Relaxed structures from a DFT study of interstitial F at the 1/2⟨110⟩ 60° dislocation in Al (Fm-3m)

They can include metastable forms and reference structures, such as a clean host or a free molecule. Learned potentials proposed many of the starting structures, and made any amorphous part.

The defect in the dipole's cell (Al630F), relaxed in PBEsol with the first 423 atoms held:
631
Lattice="43.3893 0 -0.7098 1.2841 27.7781 0.7352 0 0 8.5178" pbc="T T T"
Al 42.283 10.453 -0.291
Al 39.009 12.646 -0.262
Al 24.313 5.518 -0.17
Al 40.767 8.048 -0.192
Al 37.442 10.248 -0.186
Al 37.671 3.33 -0.068
Al 29.294 5.449 -0.14
Al 34.268 5.519 -0.109
Al 39.254 5.678 -0.104
Al 26.018 7.792 -0.125
Al 30.944 7.769 -0.119
Al 21.109 7.94 -0.125
Al 35.867 7.873 -0.133
Al 27.684 10.086 -0.096
Al 32.569 10.109 -0.125
Al 22.811 10.21 -0.08
Al 41.154 1.187 -0.003
Al 42.734 3.523 -0.03
Al 2.209 8.272 0.344
Al 3.698 10.674 0.251
Al 0.896 5.864 0.652
Al 2.873 1.386 0.794
Al 4.491 3.717 0.83
Al 44.328 24.488 0.819
Al 40.845 26.63 0.753
Al 41.233 19.77 0.943
Al 42.745 22.14 0.854
Al 8.019 1.49 0.991
Al 42.991 15.171 1.014
Al 18.273 1.177 1.109
Al 13.153 1.408 1.09
Al 9.747 3.768 1.118
Al 6.125 5.994 1.135
Al 41.42 12.756 1.096
Al 20.053 3.373 1.179
Al 14.944 3.61 1.175
Al 21.814 5.596 1.242
Al 43.195 8.152 1.166
Al 39.868 10.345 1.187
Al 36.594 12.546 1.214
Al 35.153 3.246 1.332
Al 26.805 5.466 1.262
Al 31.78 5.468 1.298
Al 36.758 5.592 1.316
Al 16.768 5.804 1.251
Al 41.759 5.77 1.322
Al 11.492 6.012 1.274
Al 28.48 7.762 1.299
Al 33.406 7.808 1.298
Al 23.559 7.853 1.292
Al 18.676 8.045 1.302
Al 38.322 7.954 1.264
Al 13.914 8.303 1.338
Al 25.244 10.131 1.331
Al 30.127 10.079 1.312
Al 35.008 10.167 1.269
Al 38.609 1.086 1.392
Al 40.196 3.424 1.367
Al 9.278 8.399 1.398
Al 20.391 10.314 1.353
Al 15.6 10.571 1.396
Al 22.07 12.585 1.393
Al 17.28 12.84 1.433
Al 10.841 10.766 1.463
Al 12.485 13.056 1.479
Al 18.94 15.113 1.468
Al 14.131 15.335 1.505
Al 9.285 15.421 1.545
Al 15.8 17.611 1.541
Al 2.543 26.828 1.519
Al 4.59 8.361 1.597
Al 6.091 10.733 1.584
Al 7.673 13.087 1.55
Al 4.438 15.35 1.617
Al 1.169 17.57 1.647
Al 6.042 17.709 1.586
Al 10.927 17.733 1.557
Al 2.744 19.945 1.594
Al 17.502 19.881 1.586
Al 12.593 20.028 1.586
Al 7.667 20.05 1.58
Al 4.342 22.299 1.57
Al 14.298 22.302 1.631
Al 9.317 22.37 1.6
Al 5.97 24.639 1.578
Al 7.621 26.969 1.622
Al 2.851 12.971 1.67
Al 16.026 24.549 1.694
Al 10.992 24.67 1.651
Al 12.698 26.944 1.728
Al 1.298 10.569 1.763
Al 17.784 26.762 1.766
Al 1.9 3.621 2.147
Al 0.314 1.288 2.159
Al 3.465 5.945 2.217
Al 41.802 24.394 2.223
Al 43.389 26.731 2.198
Al 5.437 1.463 2.298
Al 43.678 19.864 2.326
Al 7.12 3.751 2.441
Al 43.83 12.869 2.449
Al 42.132 17.473 2.403
Al 15.714 1.298 2.523
Al 10.59 1.477 2.476
Al 42.283 10.453 2.548
Al 40.58 15.061 2.495
Al 17.508 3.488 2.596
Al 12.357 3.721 2.583
Al 40.767 8.048 2.648
Al 39.009 12.646 2.577
Al 29.294 5.449 2.7
Al 24.312 5.518 2.669
Al 34.268 5.519 2.73
Al 19.304 5.694 2.663
Al 39.254 5.678 2.736
Al 14.176 5.92 2.684
Al 8.78 6.023 2.666
Al 26.018 7.792 2.714
Al 30.943 7.769 2.72
Al 21.109 7.94 2.714
Al 35.867 7.873 2.706
Al 16.274 8.166 2.736
Al 27.684 10.086 2.743
Al 32.569 10.109 2.714
Al 37.442 10.248 2.653
Al 41.154 1.187 2.837
Al 37.671 3.33 2.771
Al 42.734 3.523 2.809
Al 11.592 8.408 2.785
Al 22.811 10.21 2.76
Al 17.988 10.436 2.791
Al 13.221 10.698 2.846
Al 19.672 12.708 2.832
Al 6.946 8.365 2.88
Al 8.466 10.761 2.934
Al 14.886 12.964 2.875
Al 10.078 13.096 2.929
Al 16.541 15.235 2.907
Al 11.711 15.399 2.942
Al 18.22 17.507 2.947
Al 5.264 13.044 3.023
Al 6.861 15.402 2.995
Al 3.602 17.651 3.031
Al 8.484 17.739 2.988
Al 13.367 17.689 2.969
Al 5.204 20.01 3.003
Al 15.051 19.967 3.008
Al 10.131 20.057 3.002
Al 1.852 22.226 2.984
Al 6.83 22.35 3.002
Al 11.806 22.353 3.037
Al 3.457 24.572 2.968
Al 8.481 24.676 3.034
Al 5.082 26.911 2.983
Al 3.698 10.674 3.091
Al 2.017 15.271 3.087
Al 16.796 22.224 3.058
Al 13.506 24.626 3.097
Al 10.161 26.978 3.105
Al 2.209 8.272 3.184
Al 15.237 26.868 3.173
Al 0.896 5.864 3.491
Al 2.873 1.386 3.633
Al 40.845 26.63 3.592
Al 4.491 3.717 3.669
Al 42.745 22.14 3.694
Al 44.328 24.488 3.658
Al 8.019 1.49 3.83
Al 41.233 19.77 3.782
Al 18.273 1.177 3.948
Al 13.153 1.408 3.929
Al 41.42 12.756 3.935
Al 42.991 15.171 3.853
Al 20.053 3.373 4.018
Al 14.944 3.61 4.014
Al 9.747 3.768 3.958
Al 6.125 5.994 3.974
Al 43.195 8.152 4.005
Al 39.868 10.345 4.027
Al 26.805 5.466 4.102
Al 31.78 5.468 4.137
Al 21.814 5.596 4.082
Al 16.768 5.804 4.09
Al 11.492 6.012 4.114
Al 28.48 7.762 4.138
Al 33.406 7.808 4.137
Al 23.559 7.853 4.131
Al 18.676 8.045 4.142
Al 38.322 7.954 4.104
Al 35.008 10.167 4.108
Al 36.594 12.546 4.053
Al 38.609 1.086 4.231
Al 35.153 3.246 4.171
Al 40.196 3.424 4.206
Al 36.758 5.592 4.155
Al 41.759 5.77 4.161
Al 13.914 8.303 4.177
Al 9.278 8.399 4.238
Al 25.244 10.131 4.17
Al 30.127 10.079 4.152
Al 20.391 10.314 4.192
Al 15.6 10.571 4.235
Al 22.07 12.585 4.233
Al 10.841 10.766 4.302
Al 17.28 12.84 4.272
Al 12.485 13.056 4.318
Al 18.94 15.113 4.308
Al 14.131 15.335 4.344
Al 4.59 8.361 4.436
Al 6.091 10.733 4.423
Al 7.673 13.087 4.389
Al 9.285 15.421 4.384
Al 15.8 17.611 4.38
Al 6.042 17.709 4.425
Al 10.927 17.733 4.397
Al 2.744 19.945 4.433
Al 17.502 19.881 4.426
Al 12.593 20.028 4.425
Al 7.667 20.05 4.419
Al 4.342 22.299 4.409
Al 9.317 22.37 4.44
Al 5.97 24.639 4.417
Al 2.543 26.828 4.358
Al 2.851 12.971 4.509
Al 4.438 15.35 4.456
Al 1.169 17.57 4.487
Al 14.298 22.302 4.47
Al 16.026 24.549 4.533
Al 10.992 24.67 4.49
Al 7.621 26.969 4.461
Al 1.298 10.569 4.602
Al 17.784 26.762 4.605
Al 12.698 26.944 4.567
Al 0.314 1.288 4.998
Al 1.9 3.621 4.986
Al 43.389 26.731 5.037
Al 5.437 1.463 5.137
Al 3.465 5.945 5.056
Al 41.802 24.394 5.062
Al 42.132 17.473 5.243
Al 43.678 19.864 5.165
Al 10.59 1.477 5.316
Al 7.12 3.751 5.281
Al 43.83 12.869 5.289
Al 40.58 15.061 5.334
Al 15.714 1.298 5.362
Al 17.508 3.488 5.436
Al 12.357 3.721 5.422
Al 42.283 10.453 5.387
Al 39.009 12.646 5.417
Al 29.294 5.449 5.539
Al 24.312 5.518 5.508
Al 19.304 5.694 5.502
Al 14.176 5.92 5.523
Al 8.78 6.023 5.506
Al 35.867 7.873 5.545
Al 40.767 8.048 5.487
Al 37.442 10.248 5.493
Al 37.671 3.33 5.61
Al 42.734 3.523 5.648
Al 34.268 5.519 5.57
Al 39.254 5.678 5.575
Al 26.018 7.792 5.553
Al 30.944 7.769 5.56
Al 21.109 7.94 5.553
Al 16.274 8.166 5.576
Al 11.592 8.408 5.624
Al 27.684 10.086 5.582
Al 32.569 10.109 5.554
Al 22.811 10.21 5.599
Al 17.988 10.436 5.63
Al 41.154 1.187 5.676
Al 6.946 8.365 5.72
Al 13.221 10.698 5.685
Al 19.672 12.708 5.671
Al 14.886 12.964 5.714
Al 16.541 15.235 5.746
Al 8.466 10.761 5.773
Al 10.078 13.096 5.768
Al 6.861 15.402 5.835
Al 11.711 15.399 5.781
Al 18.22 17.507 5.787
Al 8.484 17.739 5.827
Al 13.367 17.689 5.809
Al 5.204 20.01 5.842
Al 15.051 19.967 5.847
Al 10.131 20.057 5.841
Al 1.852 22.226 5.823
Al 6.83 22.35 5.841
Al 3.457 24.572 5.807
Al 5.082 26.911 5.823
Al 3.698 10.674 5.93
Al 5.264 13.044 5.863
Al 2.017 15.271 5.926
Al 3.602 17.651 5.871
Al 16.796 22.224 5.897
Al 11.806 22.353 5.877
Al 13.506 24.626 5.936
Al 8.481 24.676 5.873
Al 10.161 26.978 5.945
Al 2.209 8.272 6.023
Al 15.237 26.868 6.012
Al 0.896 5.864 6.33
Al 40.845 26.63 6.432
Al 2.873 1.386 6.472
Al 4.491 3.717 6.508
Al 42.745 22.14 6.533
Al 44.328 24.488 6.497
Al 41.233 19.77 6.622
Al 8.019 1.49 6.669
Al 42.991 15.171 6.692
Al 18.273 1.177 6.787
Al 13.153 1.408 6.769
Al 9.747 3.768 6.797
Al 6.125 5.994 6.814
Al 43.195 8.152 6.845
Al 41.42 12.756 6.775
Al 20.053 3.373 6.858
Al 14.944 3.61 6.853
Al 26.805 5.466 6.941
Al 21.814 5.596 6.921
Al 16.768 5.804 6.929
Al 38.322 7.954 6.943
Al 35.008 10.167 6.948
Al 39.868 10.345 6.866
Al 36.594 12.546 6.893
Al 35.153 3.246 7.01
Al 40.196 3.424 7.046
Al 31.78 5.468 6.976
Al 36.758 5.592 6.995
Al 41.759 5.77 7
Al 11.493 6.012 6.953
Al 28.48 7.762 6.977
Al 33.406 7.808 6.976
Al 23.559 7.853 6.971
Al 18.676 8.045 6.981
Al 13.914 8.303 7.016
Al 25.244 10.131 7.01
Al 30.127 10.079 6.991
Al 20.391 10.314 7.032
Al 38.609 1.086 7.071
Al 9.278 8.399 7.077
Al 15.6 10.571 7.074
Al 10.841 10.766 7.142
Al 22.07 12.585 7.072
Al 17.28 12.84 7.112
Al 18.94 15.113 7.147
Al 7.673 13.087 7.228
Al 12.485 13.056 7.157
Al 14.131 15.335 7.183
Al 9.285 15.421 7.223
Al 15.8 17.611 7.219
Al 10.927 17.733 7.236
Al 4.342 22.299 7.248
Al 2.543 26.828 7.197
Al 4.59 8.361 7.275
Al 6.091 10.733 7.262
Al 2.851 12.971 7.348
Al 4.438 15.35 7.295
Al 1.169 17.57 7.326
Al 6.042 17.709 7.265
Al 2.744 19.945 7.273
Al 17.502 19.881 7.265
Al 12.593 20.028 7.264
Al 7.667 20.05 7.258
Al 14.298 22.302 7.31
Al 9.317 22.37 7.279
Al 5.97 24.639 7.256
Al 10.992 24.67 7.33
Al 7.621 26.969 7.301
Al 1.298 10.569 7.442
Al 16.026 24.549 7.372
Al 17.784 26.762 7.445
Al 12.698 26.944 7.406
Al 0.314 1.288 7.838
Al 1.9 3.621 7.826
Al 3.465 5.945 7.895
Al 41.802 24.394 7.901
Al 43.389 26.731 7.876
Al 5.437 1.463 7.977
Al 43.678 19.864 8.005
Al 7.12 3.751 8.12
Al 43.83 12.869 8.128
Al 42.132 17.473 8.082
Al 15.714 1.298 8.202
Al 10.59 1.477 8.155
Al 40.58 15.061 8.174
Al 17.508 3.488 8.275
Al 12.357 3.721 8.262
Al 19.304 5.694 8.341
Al 8.78 6.023 8.345
Al 14.176 5.92 8.362
Al 16.274 8.166 8.415
Al 11.592 8.408 8.464
Al 17.988 10.436 8.47
Al 13.221 10.698 8.524
Al 19.672 12.708 8.511
Al 6.946 8.365 8.559
Al 8.466 10.761 8.613
Al 14.886 12.964 8.553
Al 10.078 13.096 8.607
Al 16.541 15.235 8.586
Al 11.711 15.399 8.621
Al 18.22 17.507 8.626
Al 13.367 17.689 8.648
Al 3.457 24.572 8.647
Al 5.264 13.044 8.702
Al 6.861 15.402 8.674
Al 3.602 17.651 8.71
Al 8.484 17.739 8.667
Al 5.204 20.01 8.681
Al 15.051 19.967 8.687
Al 10.131 20.057 8.68
Al 1.852 22.226 8.663
Al 16.796 22.224 8.737
Al 6.83 22.35 8.681
Al 11.806 22.353 8.716
Al 8.481 24.676 8.713
Al 5.082 26.911 8.662
Al 2.017 15.271 8.766
Al 13.506 24.626 8.776
Al 10.161 26.978 8.784
Al 15.237 26.868 8.852
Al 20.819 1.072 -0.306
Al 25.916 0.872 -0.249
Al 27.626 3.136 -0.168
Al 22.586 3.278 -0.231
Al 34.179 12.462 -0.166
Al 30.98 0.835 -0.105
Al 32.632 3.176 -0.098
Al 29.325 12.384 -0.093
Al 36.07 1 -0.041
Al 24.475 12.485 -0.047
Al 28.835 24.006 0.286
Al 23.609 24.244 0.28
Al 25.431 26.433 0.372
Al 30.601 26.256 0.591
Al 35.761 26.454 0.729
Al 32.722 21.802 0.782
Al 34.201 24.128 0.767
Al 39.29 24.302 0.803
Al 37.782 21.956 0.869
Al 39.718 17.365 1.034
Al 23.37 0.966 1.131
Al 38.174 14.951 1.13
Al 36.401 19.56 1.054
Al 25.11 3.194 1.211
Al 33.359 14.762 1.247
Al 34.922 17.142 1.16
Al 28.454 0.8 1.251
Al 30.125 3.134 1.29
Al 31.756 12.402 1.292
Al 30.147 17.007 1.319
Al 31.65 19.39 1.316
Al 33.512 0.899 1.358
Al 26.896 12.415 1.352
Al 28.532 14.698 1.351
Al 23.725 14.864 1.416
Al 25.391 17.139 1.439
Al 20.624 17.385 1.505
Al 27.071 19.419 1.478
Al 22.341 19.662 1.551
Al 29.283 21.683 1.552
Al 24.309 21.924 1.612
Al 19.272 22.127 1.636
Al 26.185 24.122 1.705
Al 21.07 24.35 1.701
Al 28.008 26.315 1.839
Al 22.867 26.55 1.777
Al 31.413 23.866 2.09
Al 33.137 26.309 2.095
Al 36.769 24.219 2.211
Al 38.315 26.544 2.163
Al 35.296 21.872 2.252
Al 40.267 22.046 2.288
Al 38.807 19.666 2.405
Al 20.821 1.072 2.534
Al 37.314 17.256 2.512
Al 25.914 0.872 2.585
Al 22.586 3.279 2.608
Al 35.769 14.847 2.608
Al 34.027 19.441 2.574
Al 30.976 0.821 2.729
Al 27.625 3.135 2.671
Al 32.632 3.174 2.74
Al 29.325 12.385 2.745
Al 34.179 12.461 2.672
Al 30.948 14.696 2.718
Al 32.529 17.056 2.663
Al 36.073 1.002 2.796
Al 24.477 12.484 2.79
Al 26.122 14.758 2.806
Al 27.768 17.028 2.805
Al 21.333 14.983 2.864
Al 23.01 17.26 2.895
Al 29.368 19.332 2.859
Al 24.717 19.536 2.937
Al 19.93 19.772 2.991
Al 26.825 21.799 3.046
Al 21.758 22.024 3.037
Al 23.61 24.245 3.117
Al 18.545 24.452 3.12
Al 28.725 23.989 3.193
Al 25.43 26.435 3.213
Al 20.323 26.656 3.192
Al 30.582 26.22 3.421
Al 32.853 21.782 3.608
Al 34.214 24.141 3.591
Al 39.292 24.303 3.644
Al 35.767 26.459 3.562
Al 37.789 21.956 3.71
Al 39.718 17.366 3.872
Al 36.406 19.561 3.892
Al 23.365 0.969 3.97
Al 38.172 14.952 3.971
Al 34.922 17.144 4
Al 30.204 21.841 4.047
Al 28.458 0.798 4.084
Al 30.127 3.13 4.129
Al 25.111 3.194 4.051
Al 31.755 12.401 4.13
Al 33.359 14.755 4.086
Al 31.686 19.367 4.146
Al 33.528 0.914 4.195
Al 26.893 12.411 4.19
Al 28.528 14.687 4.187
Al 30.152 16.965 4.162
Al 23.723 14.862 4.256
Al 25.388 17.131 4.276
Al 20.623 17.383 4.345
Al 27.046 19.391 4.318
Al 22.336 19.656 4.388
Al 24.22 21.916 4.439
Al 19.276 22.127 4.474
Al 21.068 24.349 4.539
Al 26.182 24.129 4.561
Al 22.869 26.55 4.617
Al 27.995 26.341 4.68
Al 33.195 26.358 4.933
Al 31.626 24.009 4.957
Al 36.765 24.221 5.046
Al 38.313 26.544 5.002
Al 35.308 21.873 5.107
Al 40.266 22.046 5.128
Al 38.807 19.666 5.246
Al 25.915 0.875 5.427
Al 20.818 1.072 5.373
Al 22.585 3.279 5.446
Al 35.767 14.847 5.448
Al 37.312 17.259 5.353
Al 34.037 19.447 5.412
Al 27.627 3.133 5.511
Al 34.179 12.463 5.513
Al 32.538 17.041 5.504
Al 30.987 0.84 5.569
Al 36.076 1.001 5.636
Al 32.632 3.18 5.579
Al 29.324 12.383 5.584
Al 24.475 12.482 5.631
Al 30.947 14.687 5.564
Al 26.117 14.752 5.647
Al 27.759 16.993 5.649
Al 21.332 14.982 5.704
Al 23.012 17.256 5.735
Al 29.358 19.268 5.653
F 29.426 21.34 5.71
Al 24.699 19.529 5.78
Al 19.935 19.772 5.832
Al 26.627 21.772 5.857
Al 21.756 22.025 5.887
Al 28.83 24.074 6.021
Al 23.605 24.246 5.958
Al 18.546 24.452 5.96
Al 20.321 26.656 6.031
Al 25.425 26.439 6.054
Al 30.615 26.277 6.263
Al 32.803 21.784 6.442
Al 34.225 24.139 6.435
Al 35.773 26.46 6.401
Al 39.291 24.304 6.482
Al 37.784 21.959 6.554
Al 39.718 17.366 6.711
Al 36.401 19.567 6.738
Al 23.367 0.968 6.81
Al 38.173 14.952 6.809
Al 34.922 17.148 6.843
Al 28.461 0.806 6.93
Al 25.112 3.194 6.891
Al 33.358 14.759 6.929
Al 33.532 0.919 7.036
Al 30.127 3.135 6.969
Al 26.893 12.412 7.029
Al 31.755 12.402 6.973
Al 28.529 14.684 7.031
Al 30.147 16.968 7.004
Al 31.683 19.344 6.968
Al 23.724 14.862 7.097
Al 25.391 17.135 7.117
Al 27.051 19.396 7.148
Al 20.622 17.384 7.184
Al 22.339 19.658 7.234
Al 24.224 21.922 7.305
Al 19.275 22.127 7.316
Al 26.195 24.126 7.386
Al 21.066 24.35 7.381
Al 28.007 26.34 7.522
Al 22.867 26.549 7.454
Al 30.257 21.773 7.553
Al 31.659 24.059 7.779
Al 33.212 26.375 7.778
Al 38.31 26.541 7.843
Al 35.265 21.879 7.947
Al 36.757 24.215 7.892
Al 40.269 22.046 7.969
Al 38.806 19.666 8.085
Al 37.313 17.257 8.191
Al 35.768 14.847 8.286
Al 32.53 17.06 8.349
Al 34.016 19.459 8.262
Al 30.947 14.698 8.405
Al 26.121 14.761 8.486
Al 21.333 14.985 8.543
Al 27.766 17.03 8.493
Al 29.358 19.348 8.474
Al 23.011 17.262 8.573
Al 24.723 19.544 8.624
Al 19.931 19.771 8.671
Al 26.83 21.799 8.654
Al 21.756 22.025 8.733
Al 18.545 24.452 8.799
Al 20.323 26.655 8.87
